Relaxed structures: Fm-3m SrF2(110) on Pnma K2SO4(010)

3 cells of SrF2(110) on 1 of K2SO4(010), with [1-1-2] along [100]; the film is strained by +4.3% and −0.8% in the plane and −1.4% along its normal. The learned potential PET-MAD placed the film on the substrate, for up to three pairs of terminations. DFT then relaxed up to 6 Å on each side of the interface, with the rest of the substrate held and the rest of the film rigid, and the same atoms of each slab alone.

The interface (54 F, 28 K, 56 O, 14 S and 27 Sr atoms), relaxed in r2SCAN+rVV10:
179
Lattice="7.3753 0 0 0 9.9218 0 0 0 50.4" pbc="T T F"
O 2.382 1.346 6.667
O 6.072 3.616 6.665
K 4.981 1.244 7.668
K 1.297 3.714 7.673
O 0.308 0.713 7.794
S 1.793 0.662 7.823
O 3.998 4.25 7.79
S 5.483 4.301 7.82
O 5.931 5.722 7.873
O 2.242 9.162 7.876
K 3.595 6.927 7.995
K 7.28 7.959 7.999
O 2.264 1.343 9.074
O 5.953 3.622 9.072
O 1.419 6.358 9.418
O 5.102 8.534 9.417
O 3.436 5.821 10.647
O 7.12 9.058 10.647
O 5.206 0.654 10.696
K 0.122 1.996 10.659
K 3.811 2.965 10.66
O 1.518 4.308 10.688
S 1.961 5.723 10.65
K 6.139 5.846 10.712
K 2.447 9.035 10.712
S 5.646 9.16 10.652
O 1.419 6.425 11.843
O 5.104 8.455 11.842
O 2.238 1.477 12.322
O 5.925 3.484 12.322
O 0.246 0.832 13.531
S 1.719 0.795 13.531
K 4.94 0.895 13.531
K 1.252 4.066 13.531
O 3.933 4.128 13.531
S 5.407 4.166 13.531
O 5.897 5.567 13.531
K 3.598 6.963 13.531
K 7.286 7.92 13.531
O 2.209 9.316 13.531
O 2.238 1.477 14.739
O 5.925 3.484 14.739
O 1.45 6.438 15.161
O 5.138 8.445 15.161
O 5.166 0.606 16.369
K 0.09 2.002 16.369
K 3.777 2.959 16.369
O 1.478 4.355 16.369
S 1.969 5.756 16.369
O 3.442 5.793 16.369
K 6.123 5.856 16.369
K 2.436 9.027 16.369
S 5.656 9.127 16.369
O 7.13 9.089 16.369
O 1.45 6.438 17.577
O 5.138 8.445 17.577
O 2.238 1.477 17.999
O 5.925 3.484 17.999
O 0.246 0.832 19.207
S 1.719 0.795 19.207
K 4.94 0.895 19.207
K 1.252 4.066 19.207
O 3.933 4.128 19.207
S 5.407 4.166 19.207
O 5.897 5.567 19.207
K 3.598 6.963 19.207
K 7.286 7.92 19.207
O 2.209 9.316 19.207
O 2.238 1.477 20.415
O 5.925 3.484 20.415
O 1.406 6.414 20.943
O 5.192 8.476 20.972
K 0.045 2.063 22.001
O 3.497 5.774 21.965
K 6.164 5.948 21.978
K 2.545 8.879 21.959
O 1.54 4.323 22.149
S 2.032 5.721 22.11
K 3.817 2.926 22.172
S 5.725 9.114 22.21
O 7.205 9.103 22.174
O 5.208 0.579 22.291
O 2.094 1.144 23.244
O 1.621 6.413 23.364
O 5.268 8.345 23.402
O 5.966 3.901 23.556
S 2.12 0.859 24.68
K 0.216 8.026 24.79
S 5.483 4.269 24.904
O 4.02 4.467 24.921
O 2.639 9.405 24.942
O 0.735 0.911 25.241
K 1.2 3.863 25.239
O 6.168 5.548 25.321
K 3.579 7.002 25.272
K 5.359 0.599 25.426
O 2.976 1.84 25.363
O 5.848 3.181 25.834
F 1.448 7.459 27.233
F 6.507 9.029 27.369
F 4.072 5.895 27.606
Sr 1.626 0.093 27.653
F 4.019 0.815 27.734
F 1.655 2.611 27.72
Sr 4.086 3.3 27.73
Sr 6.505 6.564 27.787
F 6.276 4.304 28.202
F 0.363 0.763 29.609
Sr 2.877 6.601 29.613
F 2.809 9.052 29.589
Sr 5.309 9.895 29.605
F 5.31 2.39 29.733
Sr 0.41 3.296 29.693
F 2.864 4.138 29.706
F 0.515 5.891 29.678
F 5.308 7.437 29.685
F 4.063 0.747 31.657
F 1.666 2.447 31.682
Sr 4.106 3.28 31.68
F 6.544 4.12 31.692
F 4.125 5.792 31.657
Sr 6.568 6.601 31.692
F 1.641 7.416 31.687
F 6.582 9.091 31.659
Sr 1.639 9.885 31.668
F 0.401 0.79 33.68
F 5.352 2.463 33.681
Sr 0.417 3.28 33.681
F 2.859 4.098 33.68
F 0.435 5.771 33.681
Sr 2.875 6.587 33.681
F 5.317 7.405 33.68
F 2.893 9.078 33.681
Sr 5.334 9.894 33.681
F 4.088 0.79 35.692
F 1.664 2.463 35.693
Sr 4.105 3.28 35.693
F 6.546 4.098 35.692
F 4.122 5.771 35.693
Sr 6.563 6.587 35.693
F 1.63 7.405 35.692
F 6.581 9.078 35.693
Sr 1.646 9.894 35.693
F 0.401 0.79 37.705
F 5.352 2.463 37.705
Sr 0.417 3.28 37.705
F 2.859 4.098 37.705
F 0.435 5.771 37.705
Sr 2.875 6.587 37.705
F 5.317 7.405 37.705
F 2.893 9.078 37.705
Sr 5.334 9.894 37.705
F 4.092 0.785 39.731
F 1.666 2.466 39.73
Sr 4.105 3.279 39.693
F 6.551 4.092 39.731
F 4.124 5.773 39.73
Sr 6.563 6.586 39.693
F 1.634 7.4 39.731
F 6.583 9.08 39.73
Sr 1.646 9.893 39.693
F 0.398 0.794 41.704
F 5.356 2.457 41.702
F 2.857 4.101 41.704
F 0.439 5.764 41.702
F 5.315 7.408 41.704
F 2.897 9.071 41.702
Sr 0.417 3.278 41.804
Sr 2.875 6.585 41.804
Sr 5.333 9.892 41.804
Sr 4.106 3.276 43.576
Sr 6.564 6.583 43.576
Sr 1.648 9.891 43.576
F 3.993 0.83 43.715
F 1.769 2.416 43.712
F 6.452 4.137 43.715
F 4.228 5.723 43.712
F 1.535 7.444 43.715
F 6.686 9.03 43.712

The strained slab of Fm-3m SrF2(110) alone (54 F and 27 Sr atoms), relaxed in r2SCAN+rVV10:
81
Lattice="7.3753 0 0 0 9.9218 0 0 0 30.24" pbc="T T F"
F 3.991 0.831 7.097
F 1.766 2.416 7.101
F 6.449 4.137 7.102
F 4.224 5.724 7.103
F 1.53 7.445 7.1
F 6.683 9.03 7.103
Sr 4.104 3.276 7.238
Sr 6.563 6.582 7.238
Sr 1.646 9.891 7.237
Sr 0.417 3.277 9.01
Sr 2.873 6.585 9.008
Sr 5.332 9.892 9.007
F 0.398 0.794 9.11
F 5.355 2.457 9.111
F 2.856 4.101 9.111
F 0.44 5.764 9.111
F 5.315 7.408 9.11
F 2.897 9.071 9.109
F 4.087 0.786 11.086
F 1.663 2.468 11.086
Sr 4.104 3.28 11.122
F 6.548 4.094 11.084
F 4.121 5.774 11.084
Sr 6.562 6.588 11.121
F 1.631 7.402 11.085
F 6.579 9.082 11.085
Sr 1.647 9.895 11.121
F 0.399 0.79 13.109
F 5.351 2.463 13.109
Sr 0.416 3.28 13.11
F 2.858 4.098 13.109
F 0.434 5.771 13.109
Sr 2.874 6.587 13.11
F 5.316 7.405 13.109
F 2.892 9.078 13.109
Sr 5.333 9.894 13.11
F 4.087 0.79 15.121
F 1.663 2.463 15.121
Sr 4.104 3.28 15.122
F 6.545 4.098 15.121
F 4.122 5.771 15.121
Sr 6.562 6.587 15.122
F 1.629 7.405 15.121
F 6.58 9.078 15.121
Sr 1.645 9.894 15.122
F 0.399 0.79 17.133
F 5.351 2.463 17.134
Sr 0.416 3.28 17.134
F 2.858 4.098 17.133
F 0.434 5.771 17.134
Sr 2.874 6.587 17.134
F 5.316 7.405 17.133
F 2.892 9.078 17.134
Sr 5.333 9.894 17.134
Sr 4.104 3.279 19.121
Sr 6.562 6.586 19.121
Sr 1.645 9.893 19.121
F 4.091 0.785 19.16
F 1.665 2.465 19.159
F 6.55 4.092 19.16
F 4.123 5.773 19.159
F 1.633 7.399 19.16
F 6.582 9.08 19.159
F 0.397 0.794 21.133
F 5.355 2.457 21.131
F 2.856 4.101 21.133
F 0.438 5.764 21.131
F 5.314 7.408 21.133
F 2.896 9.071 21.131
Sr 0.416 3.277 21.232
Sr 2.874 6.585 21.232
Sr 5.332 9.892 21.232
Sr 4.105 3.276 23.005
Sr 6.563 6.583 23.005
Sr 1.647 9.89 23.005
F 3.992 0.83 23.143
F 1.768 2.415 23.141
F 6.45 4.137 23.143
F 4.227 5.723 23.141
F 1.534 7.444 23.143
F 6.685 9.03 23.141
